Relaxed structures: Tl3Cl2Br

In Tl3Cl2Br, every Cl atom was replaced by F or I. Each began in the structure of Tl3Cl2Br, and the atoms and the lattice relaxed within its symmetry.

Tl3Cl2Br (P-6m2), relaxed in PBE (VASP):
{"group": "P-6m2", "cell": {"a": 4.521, "c": 12.15}, "sites": [["Br", "1a", 0, 0, 0], ["Cl", "2h", "1/3", "2/3", 0.3359], ["Tl", "1f", "2/3", "1/3", 0.5], ["Tl", "2i", "2/3", "1/3", 0.1742]]}
